Relaxed structures from a DFT study of Pd at the Σ5 (310)[001] symmetric tilt grain boundary in fcc Cu

They can include metastable forms and reference structures, such as a clean host or a free molecule. Learned potentials proposed many of the starting structures, and made any amorphous part.

A periodic cell (Cu159Pd), relaxed in r2SCAN with the first 24 atoms held:
160
Lattice="7.1513 5.6536 0 -7.1513 5.6536 0 0 0 23.2678" pbc="T T T"
Cu 0.894 0.896 0
Cu -4.469 4.713 0
Cu -0.894 4.713 0
Cu 2.682 4.714 0
Cu -2.682 6.549 0
Cu 0.894 6.549 0
Cu 4.47 6.549 0
Cu -0.894 10.367 0
Cu -2.681 3.13 1.147
Cu 0.894 3.131 1.147
Cu -2.682 8.784 1.147
Cu 0.894 8.784 1.147
Cu -0.894 1.404 1.563
Cu -4.469 7.059 1.563
Cu -0.894 7.058 1.563
Cu 2.682 7.058 1.563
Cu -0.894 1.404 21.704
Cu -4.469 7.059 21.704
Cu -0.894 7.058 21.704
Cu 2.682 7.058 21.704
Cu -2.681 3.13 22.12
Cu 0.894 3.131 22.12
Cu -2.682 8.784 22.12
Cu 0.894 8.784 22.12
Cu -6.255 5.356 2.094
Cu -2.681 5.356 2.096
Cu 0.893 5.356 2.096
Cu 4.468 5.356 2.095
Cu -4.468 3.695 2.701
Cu -0.894 3.694 2.704
Cu 2.681 3.695 2.701
Cu -0.893 9.35 2.699
Cu 0.894 1.953 3.284
Cu -2.68 7.606 3.285
Cu 0.893 7.606 3.285
Cu 4.47 7.607 3.284
Cu -4.467 5.931 3.823
Cu -0.893 5.929 3.824
Cu 2.68 5.931 3.823
Cu 6.259 5.932 3.819
Cu -2.68 4.237 4.386
Cu 0.892 4.237 4.386
Cu 4.47 4.239 4.378
Cu 0.896 9.893 4.378
Cu -0.892 2.537 4.966
Cu 2.682 2.539 4.96
Cu -0.892 8.194 4.961
Cu 2.685 8.192 4.961
Cu 0.895 0.839 5.526
Cu -2.68 6.493 5.53
Cu 0.894 6.492 5.53
Cu 4.471 6.492 5.526
Cu -4.467 4.802 6.081
Cu -0.892 4.801 6.088
Cu 2.683 4.803 6.08
Cu -0.891 10.464 6.072
Cu -2.683 8.766 6.637
Cu 0.898 8.765 6.638
Cu -2.681 3.097 6.651
Cu 0.896 3.098 6.651
Cu -0.891 1.402 7.235
Cu -4.47 7.059 7.223
Cu -0.892 7.061 7.22
Cu 2.687 7.059 7.224
Cu -6.249 5.376 7.786
Cu -2.687 5.355 7.786
Cu 0.903 5.355 7.786
Cu 4.467 5.376 7.785
Cu -4.465 3.69 8.335
Cu -0.891 3.664 8.329
Cu 2.684 3.691 8.334
Cu -0.891 9.365 8.301
Cu 0.912 1.951 8.933
Cu -2.697 7.603 8.868
Cu 0.913 7.601 8.871
Cu 4.459 7.603 8.934
Cu -4.459 5.945 9.527
Cu -0.892 5.873 9.459
Cu 2.679 5.944 9.526
Cu 6.262 5.957 9.519
Cu 4.474 4.277 10.041
Cu 0.899 9.927 10.042
Cu -2.691 4.231 10.075
Cu 0.911 4.232 10.076
Cu -0.89 2.524 10.486
Cu 2.726 2.516 10.489
Pd -0.894 8.115 10.537
Cu 2.646 8.168 10.49
Cu 0.912 0.966 11.626
Cu -4.487 4.751 11.634
Cu -0.889 4.786 11.618
Cu 2.71 4.752 11.634
Cu 4.462 6.621 11.63
Cu -0.888 10.467 11.647
Cu -2.73 6.564 11.761
Cu 0.951 6.564 11.76
Cu -0.888 2.536 12.78
Cu 2.679 2.539 12.791
Cu 2.692 8.192 12.791
Cu -0.887 8.209 12.898
Cu -2.677 4.258 13.195
Cu 0.899 4.26 13.195
Cu 4.482 4.264 13.22
Cu 0.893 9.917 13.22
Cu -4.475 5.955 13.741
Cu -0.89 5.95 13.744
Cu 2.695 5.955 13.741
Cu 6.262 5.968 13.757
Cu 0.897 1.97 14.35
Cu 4.476 7.623 14.349
Cu -2.696 7.618 14.367
Cu 0.918 7.618 14.369
Cu -4.462 3.707 14.937
Cu -0.89 3.702 14.929
Cu 2.683 3.707 14.937
Cu -0.889 9.377 14.979
Cu -6.25 5.386 15.481
Cu -2.678 5.378 15.47
Cu 0.899 5.378 15.47
Cu 4.471 5.386 15.48
Cu -0.891 1.42 16.04
Cu -4.47 7.071 16.039
Cu -0.89 7.073 16.03
Cu 2.691 7.071 16.039
Cu -2.676 3.117 16.616
Cu 0.895 3.117 16.616
Cu -2.684 8.772 16.624
Cu 0.903 8.772 16.625
Cu -4.464 4.816 17.184
Cu -0.892 4.816 17.178
Cu 2.682 4.816 17.184
Cu -0.891 10.477 17.2
Cu 0.898 0.85 17.739
Cu -2.677 6.502 17.732
Cu 0.896 6.502 17.732
Cu 4.472 6.504 17.739
Cu -0.892 2.549 18.305
Cu 2.682 2.548 18.304
Cu -0.892 8.202 18.3
Cu 2.686 8.202 18.304
Cu -2.678 4.246 18.882
Cu 0.894 4.247 18.882
Cu 4.469 4.247 18.886
Cu 0.898 9.901 18.886
Cu -4.466 5.936 19.444
Cu -0.892 5.937 19.442
Cu 2.681 5.936 19.444
Cu 6.259 5.938 19.45
Cu 0.896 1.959 19.982
Cu -2.68 7.612 19.979
Cu 0.895 7.612 19.979
Cu 4.47 7.612 19.982
Cu -4.468 3.699 20.567
Cu -0.894 3.7 20.567
Cu 2.681 3.699 20.567
Cu -0.894 9.352 20.566
Cu -6.255 5.359 21.171
Cu -2.68 5.359 21.171
Cu 0.895 5.359 21.17
Cu 4.47 5.359 21.171

A periodic cell (Cu159Pd), relaxed in r2SCAN with the first 24 atoms held:
160
Lattice="7.1513 5.6536 0 -7.1513 5.6536 0 0 0 23.2678" pbc="T T T"
Cu 0.894 0.896 0
Cu -4.469 4.713 0
Cu -0.894 4.713 0
Cu 2.682 4.714 0
Cu -2.682 6.549 0
Cu 0.894 6.549 0
Cu 4.47 6.549 0
Cu -0.894 10.367 0
Cu -2.681 3.13 1.147
Cu 0.894 3.131 1.147
Cu -2.682 8.784 1.147
Cu 0.894 8.784 1.147
Cu -0.894 1.404 1.563
Cu -4.469 7.059 1.563
Cu -0.894 7.058 1.563
Cu 2.682 7.058 1.563
Cu -0.894 1.404 21.704
Cu -4.469 7.059 21.704
Cu -0.894 7.058 21.704
Cu 2.682 7.058 21.704
Cu -2.681 3.13 22.12
Cu 0.894 3.131 22.12
Cu -2.682 8.784 22.12
Cu 0.894 8.784 22.12
Cu -6.257 5.357 2.095
Cu -2.682 5.357 2.095
Cu 0.894 5.358 2.095
Cu 4.469 5.357 2.096
Cu -4.47 3.698 2.701
Cu -0.893 3.699 2.697
Cu 2.683 3.698 2.701
Cu -0.894 9.351 2.702
Cu 0.896 1.956 3.282
Cu -2.68 7.61 3.286
Cu 0.893 7.61 3.286
Cu 4.468 7.61 3.282
Cu -4.465 5.934 3.821
Cu -0.893 5.932 3.825
Cu 2.679 5.934 3.821
Cu 6.259 5.934 3.821
Cu -2.679 4.241 4.381
Cu 0.893 4.241 4.381
Cu 4.47 4.243 4.383
Cu 0.895 9.897 4.383
Cu -0.891 2.546 4.954
Cu 2.685 2.544 4.963
Cu -0.892 8.198 4.965
Cu 2.682 8.198 4.964
Cu 0.9 0.847 5.52
Cu -2.677 6.496 5.532
Cu 0.891 6.496 5.532
Cu 4.466 6.501 5.521
Cu -4.46 4.81 6.079
Cu -0.891 4.805 6.088
Cu 2.677 4.81 6.078
Cu -0.891 10.468 6.08
Cu -2.678 3.109 6.646
Cu 0.894 3.11 6.647
Cu -2.68 8.766 6.647
Cu 0.896 8.766 6.647
Cu -0.891 1.426 7.206
Cu -4.459 7.066 7.228
Cu -0.891 7.061 7.231
Cu 2.677 7.066 7.228
Cu -6.241 5.384 7.766
Cu -2.672 5.368 7.798
Cu 0.89 5.368 7.798
Cu 4.459 5.384 7.766
Cu -4.456 3.697 8.322
Cu -0.89 3.69 8.347
Cu 2.677 3.697 8.322
Cu -0.891 9.349 8.319
Cu 0.911 1.964 8.918
Cu -2.67 7.607 8.909
Cu 0.889 7.608 8.91
Cu 4.46 7.617 8.916
Cu 6.261 5.972 9.42
Cu -0.89 5.941 9.535
Cu -4.451 5.956 9.526
Cu 2.671 5.955 9.525
Cu 4.452 4.254 9.986
Cu 0.92 9.905 9.986
Cu -2.687 4.242 10.077
Cu 0.907 4.241 10.077
Cu -0.891 2.498 10.483
Cu 2.714 2.534 10.481
Cu -0.892 8.167 10.479
Cu 2.661 8.186 10.481
Cu 0.983 1.034 11.625
Cu -0.889 4.738 11.632
Cu -4.502 4.759 11.632
Cu 2.724 4.76 11.632
Cu -2.681 6.574 11.635
Cu 0.901 6.573 11.634
Cu 4.391 6.686 11.634
Pd -0.889 10.495 11.633
Cu -0.888 2.497 12.783
Cu 2.711 2.533 12.786
Cu -0.887 8.168 12.789
Cu 2.66 8.188 12.787
Cu -2.685 4.242 13.187
Cu 0.908 4.241 13.187
Cu 4.451 4.251 13.277
Cu 0.922 9.906 13.278
Cu -0.889 5.941 13.73
Cu -4.452 5.954 13.74
Cu 2.67 5.955 13.741
Cu 6.26 5.97 13.848
Cu 0.911 1.963 14.35
Cu -2.669 7.607 14.354
Cu 0.891 7.609 14.357
Cu 4.461 7.618 14.35
Cu -4.457 3.697 14.945
Cu -0.89 3.691 14.919
Cu 2.676 3.696 14.944
Cu -0.89 9.348 14.948
Cu -6.241 5.383 15.5
Cu -2.671 5.368 15.467
Cu 0.891 5.368 15.467
Cu 4.458 5.383 15.5
Cu -4.459 7.065 16.037
Cu -0.891 7.061 16.034
Cu 2.678 7.066 16.039
Cu -0.891 1.426 16.061
Cu -2.677 3.11 16.62
Cu 0.894 3.11 16.62
Cu -2.679 8.764 16.618
Cu 0.897 8.765 16.62
Cu -4.46 4.81 17.189
Cu -0.892 4.805 17.179
Cu 2.676 4.81 17.188
Cu -0.892 10.467 17.187
Cu 0.901 0.847 17.745
Cu -2.675 6.496 17.734
Cu 0.893 6.495 17.734
Cu 4.467 6.5 17.745
Cu -0.892 2.546 18.314
Cu 2.685 2.543 18.303
Cu -0.892 8.197 18.301
Cu 2.682 8.198 18.304
Cu -2.679 4.241 18.886
Cu 0.894 4.241 18.886
Cu 4.471 4.243 18.883
Cu 0.896 9.897 18.883
Cu -4.466 5.933 19.446
Cu -0.893 5.932 19.443
Cu 2.68 5.933 19.445
Cu 6.258 5.934 19.445
Cu 0.897 1.956 19.985
Cu -2.679 7.61 19.98
Cu 0.894 7.61 19.98
Cu 4.469 7.61 19.985
Cu -4.47 3.697 20.567
Cu -0.894 3.699 20.571
Cu 2.683 3.697 20.566
Cu -0.894 9.351 20.565
Cu -6.256 5.357 21.171
Cu -2.681 5.358 21.171
Cu 0.895 5.358 21.171
Cu 4.471 5.357 21.171

A slab (Cu159Pd), relaxed in r2SCAN with the first 24 atoms held:
160
Lattice="7.1513 5.6536 0 -7.1513 5.6536 0 0 0 35.08" pbc="T T F"
Cu -0.896 1.426 16.55
Cu -4.472 7.081 16.55
Cu -0.896 7.08 16.55
Cu 2.679 7.08 16.55
Cu -2.684 3.153 16.962
Cu 0.891 3.153 16.962
Cu -2.684 8.807 16.962
Cu 0.891 8.807 16.962
Cu 0.891 0.918 18.105
Cu -4.472 4.739 18.09
Cu -0.896 4.739 18.09
Cu 2.679 4.74 18.09
Cu -2.684 6.572 18.105
Cu 0.891 6.572 18.105
Cu 4.467 6.572 18.105
Cu -0.896 10.393 18.09
Cu -2.684 3.146 19.253
Cu 0.891 3.147 19.253
Cu -2.684 8.8 19.253
Cu 0.891 8.8 19.253
Cu -0.896 1.416 19.671
Cu -4.472 7.071 19.671
Cu -0.896 7.07 19.671
Cu 2.679 7.07 19.671
Cu -4.466 4.874 6.497
Cu -0.89 4.873 6.497
Cu 2.686 4.873 6.497
Cu -0.89 10.527 6.497
Cu 0.898 0.874 7
Cu -2.678 6.527 7
Cu 0.898 6.527 7.001
Cu 4.474 6.527 7
Cu -0.89 2.56 7.477
Cu 2.686 2.56 7.476
Cu -0.89 8.214 7.477
Cu 2.686 8.214 7.477
Cu -2.678 4.227 8.012
Cu 0.898 4.227 8.012
Cu 4.474 4.227 8.012
Cu 0.898 9.88 8.012
Cu -4.466 5.981 8.636
Cu -0.891 5.981 8.636
Cu 2.685 5.981 8.635
Cu 6.261 5.981 8.636
Cu 0.897 2.028 9.193
Cu -2.679 7.681 9.193
Cu 0.897 7.681 9.193
Cu 4.472 7.681 9.193
Cu -4.467 3.71 9.75
Cu -0.892 3.71 9.75
Cu 2.684 3.71 9.75
Cu -0.892 9.363 9.75
Cu -6.255 5.393 10.312
Cu -2.68 5.393 10.312
Cu 0.896 5.393 10.312
Cu 4.472 5.392 10.312
Cu -0.892 1.436 10.884
Cu -4.467 7.09 10.884
Cu -0.892 7.09 10.884
Cu 2.684 7.09 10.884
Cu -2.681 3.132 11.454
Cu 0.896 3.132 11.454
Cu -2.68 8.786 11.454
Cu 0.896 8.786 11.454
Cu -4.468 4.827 12.018
Cu -0.892 4.827 12.017
Cu 2.683 4.827 12.017
Cu -0.892 10.481 12.018
Cu 0.895 0.862 12.578
Cu -2.681 6.516 12.578
Cu 0.895 6.516 12.578
Cu 4.471 6.516 12.578
Cu -0.893 2.562 13.144
Cu 2.682 2.562 13.145
Cu -0.893 8.215 13.145
Cu 2.682 8.216 13.145
Cu -2.683 4.261 13.718
Cu 0.893 4.261 13.718
Cu 4.469 4.261 13.718
Cu 0.893 9.915 13.718
Cu -4.471 5.954 14.285
Cu -0.896 5.954 14.284
Cu 2.68 5.954 14.285
Cu 6.256 5.954 14.285
Cu 0.892 1.977 14.824
Cu -2.683 7.631 14.825
Cu 0.892 7.631 14.825
Cu 4.468 7.631 14.825
Cu -4.472 3.718 15.404
Cu -0.896 3.717 15.403
Cu 2.679 3.718 15.404
Cu -0.896 9.371 15.403
Cu -6.259 5.379 16.006
Cu -2.683 5.379 16.005
Cu 0.892 5.379 16.005
Cu 4.468 5.379 16.006
Cu -6.26 5.373 20.198
Cu -2.683 5.373 20.2
Cu 0.89 5.373 20.2
Cu 4.466 5.373 20.198
Cu -4.471 3.713 20.801
Cu -0.897 3.711 20.803
Cu 2.679 3.713 20.802
Cu -0.896 9.365 20.805
Cu 0.893 1.969 21.393
Cu -2.682 7.623 21.393
Cu 0.892 7.623 21.393
Cu 4.468 7.623 21.393
Cu -4.467 5.945 21.931
Cu -0.894 5.943 21.934
Cu 2.679 5.945 21.932
Cu 6.257 5.945 21.931
Cu -2.68 4.254 22.489
Cu 0.892 4.254 22.489
Cu 4.467 4.259 22.485
Cu 0.896 9.913 22.486
Cu -0.894 2.557 23.069
Cu 2.683 2.561 23.065
Cu -0.894 8.213 23.07
Cu 2.68 8.214 23.065
Cu 0.896 0.86 23.636
Cu -2.678 6.513 23.64
Cu 0.888 6.513 23.641
Cu 4.466 6.513 23.636
Cu -4.46 4.824 24.197
Cu -0.895 4.819 24.199
Cu 2.671 4.825 24.197
Cu -0.895 10.48 24.191
Cu -2.681 3.122 24.763
Cu 0.892 3.123 24.763
Cu -2.682 8.79 24.752
Cu 0.892 8.789 24.751
Cu -0.893 1.432 25.337
Cu -4.463 7.095 25.329
Cu -0.894 7.096 25.343
Cu 2.675 7.094 25.33
Cu -6.248 5.415 25.888
Cu -2.672 5.407 25.903
Cu 0.885 5.406 25.904
Cu 4.462 5.415 25.888
Cu -4.466 3.71 26.437
Cu -0.892 3.682 26.443
Cu 2.682 3.71 26.438
Cu -0.892 9.386 26.436
Cu -2.68 7.658 27.045
Cu 0.898 7.659 27.045
Cu 0.906 1.942 27.076
Cu 4.463 7.596 27.076
Cu -4.44 5.949 27.602
Cu 2.656 5.949 27.602
Cu 6.259 5.944 27.616
Pd -0.892 5.938 27.764
Cu -2.727 4.205 28.106
Cu 0.946 4.204 28.108
Cu 4.451 4.289 28.083
Cu 0.918 9.943 28.082
Cu -0.891 2.603 28.586
Cu 2.713 2.584 28.589
Cu 2.656 8.239 28.588
Cu -0.892 8.357 28.603

A slab (Cu159Pd), relaxed in r2SCAN with the first 24 atoms held:
160
Lattice="7.1513 5.6536 0 -7.1513 5.6536 0 0 0 35.08" pbc="T T F"
Cu -0.896 1.426 16.55
Cu -4.472 7.081 16.55
Cu -0.896 7.08 16.55
Cu 2.679 7.08 16.55
Cu -2.684 3.153 16.962
Cu 0.891 3.153 16.962
Cu -2.684 8.807 16.962
Cu 0.891 8.807 16.962
Cu 0.891 0.918 18.105
Cu -4.472 4.739 18.09
Cu -0.896 4.739 18.09
Cu 2.679 4.74 18.09
Cu -2.684 6.572 18.105
Cu 0.891 6.572 18.105
Cu 4.467 6.572 18.105
Cu -0.896 10.393 18.09
Cu -2.684 3.146 19.253
Cu 0.891 3.147 19.253
Cu -2.684 8.8 19.253
Cu 0.891 8.8 19.253
Cu -0.896 1.416 19.671
Cu -4.472 7.071 19.671
Cu -0.896 7.07 19.671
Cu 2.679 7.07 19.671
Cu -4.517 4.82 6.472
Cu -0.837 4.819 6.472
Cu 2.677 4.881 6.495
Cu -0.881 10.534 6.496
Pd -2.676 6.571 6.84
Cu 0.904 0.868 7
Cu 0.893 6.522 7.001
Cu 4.474 6.524 7.002
Cu -0.88 2.547 7.483
Cu 2.644 2.59 7.48
Cu -0.847 8.244 7.482
Cu 2.677 8.202 7.483
Cu -2.677 4.224 7.991
Cu 0.896 4.234 8.033
Cu 4.474 4.222 8.005
Cu 0.902 9.888 8.033
Cu -4.46 5.975 8.627
Cu -0.896 5.974 8.627
Cu 2.688 5.978 8.639
Cu 6.26 5.977 8.639
Cu 0.897 2.022 9.2
Cu -2.679 7.68 9.186
Cu 0.898 7.675 9.2
Cu 4.473 7.685 9.191
Cu -4.462 3.708 9.751
Cu -0.897 3.709 9.751
Cu 2.686 3.709 9.754
Cu -0.893 9.362 9.754
Cu -6.251 5.394 10.315
Cu -2.681 5.391 10.312
Cu 0.892 5.395 10.315
Cu 4.472 5.393 10.313
Cu -0.893 1.436 10.887
Cu -4.464 7.088 10.883
Cu -0.895 7.087 10.882
Cu 2.686 7.088 10.886
Cu -2.681 8.784 11.45
Cu -2.68 3.133 11.455
Cu 0.895 3.133 11.455
Cu 0.895 8.786 11.454
Cu -4.467 4.826 12.017
Cu -0.893 4.826 12.017
Cu 2.684 4.827 12.018
Cu -0.893 10.481 12.018
Cu 0.895 0.863 12.579
Cu -2.681 6.515 12.579
Cu 0.895 6.516 12.579
Cu 4.47 6.516 12.579
Cu -0.893 2.562 13.146
Cu 2.683 2.562 13.144
Cu -0.893 8.215 13.143
Cu 2.683 8.216 13.145
Cu -2.682 4.26 13.72
Cu 0.893 4.261 13.717
Cu 4.469 4.26 13.716
Cu 0.894 9.915 13.718
Cu -4.47 5.954 14.284
Cu -0.895 5.954 14.284
Cu 2.68 5.954 14.285
Cu 6.256 5.954 14.285
Cu 0.893 1.977 14.824
Cu -2.683 7.631 14.825
Cu 0.892 7.631 14.825
Cu 4.468 7.63 14.826
Cu -4.472 3.717 15.405
Cu -0.896 3.718 15.405
Cu 2.679 3.717 15.403
Cu -0.896 9.371 15.403
Cu -6.259 5.379 16.005
Cu -2.684 5.38 16.006
Cu 0.892 5.379 16.005
Cu 4.468 5.378 16.006
Cu -6.261 5.373 20.2
Cu -2.685 5.373 20.2
Cu 0.891 5.373 20.2
Cu 4.467 5.373 20.199
Cu -4.472 3.713 20.801
Cu -0.897 3.713 20.801
Cu 2.679 3.713 20.801
Cu -0.897 9.367 20.802
Cu 0.892 1.97 21.392
Cu -2.683 7.624 21.393
Cu 0.892 7.623 21.393
Cu 4.468 7.623 21.392
Cu -4.47 5.945 21.932
Cu -0.894 5.944 21.932
Cu 2.681 5.944 21.932
Cu 6.257 5.944 21.932
Cu -2.682 4.255 22.488
Cu 0.894 4.255 22.488
Cu 4.469 4.256 22.488
Cu 0.894 9.909 22.488
Cu -0.894 2.56 23.066
Cu 2.682 2.56 23.066
Cu -0.894 8.214 23.066
Cu 2.682 8.214 23.066
Cu 0.893 0.86 23.636
Cu -2.682 6.513 23.636
Cu 0.893 6.513 23.637
Cu 4.469 6.513 23.637
Cu -4.47 4.822 24.196
Cu -0.895 4.822 24.195
Cu 2.681 4.822 24.195
Cu -0.895 10.476 24.195
Cu -2.682 3.127 24.762
Cu 0.893 3.127 24.762
Cu -2.682 8.781 24.762
Cu 0.893 8.781 24.762
Cu -0.894 1.441 25.332
Cu -4.47 7.095 25.332
Cu -0.894 7.095 25.332
Cu 2.682 7.095 25.332
Cu -6.257 5.412 25.892
Cu -2.682 5.412 25.892
Cu 0.894 5.412 25.892
Cu 4.47 5.412 25.892
Cu -4.468 3.712 26.442
Cu -0.892 3.713 26.442
Cu 2.683 3.712 26.442
Cu -0.893 9.366 26.442
Cu 0.896 1.958 27.066
Cu -2.679 7.612 27.066
Cu 0.896 7.611 27.067
Cu 4.472 7.612 27.066
Cu -4.468 5.945 27.606
Cu -0.892 5.944 27.606
Cu 2.683 5.945 27.606
Cu 6.259 5.945 27.606
Cu -2.679 4.256 28.079
Cu 0.896 4.257 28.079
Cu 4.472 4.256 28.079
Cu 0.896 9.91 28.079
Cu -0.892 2.604 28.58
Cu 2.684 2.603 28.58
Cu -0.892 8.257 28.58
Cu 2.684 8.257 28.58

A slab (Cu159Pd), relaxed in r2SCAN with the first 24 atoms held:
160
Lattice="7.1513 5.6536 0 -7.1513 5.6536 0 0 0 35.08" pbc="T T F"
Cu -0.896 1.426 16.55
Cu -4.472 7.081 16.55
Cu -0.896 7.08 16.55
Cu 2.679 7.08 16.55
Cu -2.684 3.153 16.962
Cu 0.891 3.153 16.962
Cu -2.684 8.807 16.962
Cu 0.891 8.807 16.962
Cu 0.891 0.918 18.105
Cu -4.472 4.739 18.09
Cu -0.896 4.739 18.09
Cu 2.679 4.74 18.09
Cu -2.684 6.572 18.105
Cu 0.891 6.572 18.105
Cu 4.467 6.572 18.105
Cu -0.896 10.393 18.09
Cu -2.684 3.146 19.253
Cu 0.891 3.147 19.253
Cu -2.684 8.8 19.253
Cu 0.891 8.8 19.253
Cu -0.896 1.416 19.671
Cu -4.472 7.071 19.671
Cu -0.896 7.07 19.671
Cu 2.679 7.07 19.671
Cu -4.466 4.873 6.497
Cu -0.89 4.873 6.498
Cu 2.686 4.873 6.497
Cu -0.89 10.527 6.497
Cu 0.898 0.874 7
Cu -2.678 6.527 7.001
Cu 0.898 6.527 7
Cu 4.473 6.527 7
Cu -0.89 2.56 7.477
Cu 2.686 2.56 7.477
Cu -0.89 8.214 7.477
Cu 2.686 8.214 7.477
Cu -2.678 4.227 8.012
Cu 0.898 4.227 8.012
Cu 4.473 4.227 8.012
Cu 0.898 9.88 8.012
Cu -4.466 5.981 8.636
Cu -0.89 5.981 8.636
Cu 2.685 5.981 8.635
Cu 6.261 5.981 8.635
Cu 0.897 2.028 9.193
Cu -2.679 7.681 9.193
Cu 0.897 7.681 9.193
Cu 4.472 7.681 9.193
Cu -4.468 3.71 9.75
Cu -0.892 3.71 9.75
Cu 2.684 3.71 9.75
Cu -0.892 9.363 9.75
Cu -6.255 5.393 10.312
Cu -2.68 5.393 10.312
Cu 0.896 5.393 10.312
Cu 4.471 5.393 10.312
Cu -0.892 1.436 10.883
Cu -4.467 7.09 10.883
Cu -0.892 7.09 10.884
Cu 2.684 7.09 10.883
Cu -2.681 3.132 11.453
Cu 0.896 3.132 11.454
Cu -2.68 8.786 11.454
Cu 0.895 8.786 11.454
Cu -4.468 4.827 12.018
Cu -0.892 4.827 12.017
Cu 2.683 4.827 12.018
Cu -0.892 10.481 12.017
Cu 0.895 0.862 12.578
Cu -2.681 6.516 12.578
Cu 0.895 6.516 12.578
Cu 4.47 6.516 12.578
Cu -0.894 2.562 13.144
Cu 2.682 2.562 13.144
Cu -0.893 8.216 13.145
Cu 2.682 8.216 13.144
Cu -2.683 4.261 13.718
Cu 0.893 4.261 13.718
Cu 4.469 4.261 13.719
Cu 0.893 9.915 13.718
Cu -4.471 5.954 14.285
Cu -0.896 5.954 14.284
Cu 2.68 5.954 14.285
Cu 6.256 5.954 14.284
Cu 0.892 1.977 14.824
Cu -2.684 7.631 14.825
Cu 0.892 7.631 14.824
Cu 4.468 7.631 14.825
Cu -4.472 3.718 15.403
Cu -0.896 3.718 15.403
Cu 2.679 3.718 15.403
Cu -0.896 9.371 15.404
Cu -6.259 5.379 16.005
Cu -2.683 5.379 16.005
Cu 0.892 5.379 16.005
Cu 4.468 5.379 16.005
Cu -6.26 5.373 20.199
Cu -2.685 5.373 20.199
Cu 0.892 5.373 20.199
Cu 4.466 5.373 20.199
Cu -4.471 3.713 20.801
Cu -0.896 3.713 20.802
Cu 2.679 3.713 20.801
Cu -0.896 9.366 20.803
Cu 0.892 1.97 21.392
Cu -2.683 7.624 21.393
Cu 0.893 7.624 21.393
Cu 4.469 7.623 21.392
Cu -4.47 5.946 21.934
Cu -0.894 5.945 21.931
Cu 2.682 5.945 21.934
Cu 6.258 5.944 21.935
Cu -2.682 4.256 22.488
Cu 0.893 4.256 22.488
Cu 4.469 4.257 22.486
Cu 0.895 9.91 22.486
Cu -0.894 2.56 23.067
Cu 2.681 2.561 23.065
Cu -0.894 8.214 23.068
Cu 2.684 8.215 23.066
Cu 0.893 0.86 23.638
Cu -2.681 6.514 23.637
Cu 0.892 6.515 23.637
Cu 4.469 6.514 23.638
Cu -4.469 4.822 24.196
Cu -0.895 4.823 24.195
Cu 2.679 4.823 24.195
Cu -0.895 10.474 24.201
Cu -2.679 3.126 24.762
Cu 0.891 3.127 24.762
Cu -2.682 8.785 24.757
Cu 0.892 8.784 24.757
Cu -0.893 1.44 25.337
Cu -4.467 7.097 25.33
Cu -0.894 7.096 25.331
Cu 2.679 7.097 25.33
Cu -6.257 5.41 25.891
Cu -2.677 5.412 25.892
Cu 0.889 5.412 25.892
Cu 4.47 5.411 25.891
Cu -4.463 3.71 26.44
Cu -0.892 3.714 26.445
Cu 2.679 3.71 26.441
Cu -0.892 9.359 26.455
Cu -2.68 7.619 27.049
Cu 0.897 7.618 27.049
Cu 0.898 1.954 27.069
Cu 4.47 7.608 27.069
Cu -4.461 5.946 27.599
Cu -0.892 5.936 27.613
Cu 2.678 5.945 27.6
Cu 6.259 5.941 27.607
Cu -2.683 4.249 28.08
Cu 0.9 4.249 28.081
Cu 4.449 4.274 28.082
Cu 0.92 9.929 28.082
Cu -0.892 2.601 28.581
Cu 2.691 2.597 28.582
Cu 2.678 8.251 28.582
Pd -0.892 8.256 28.754
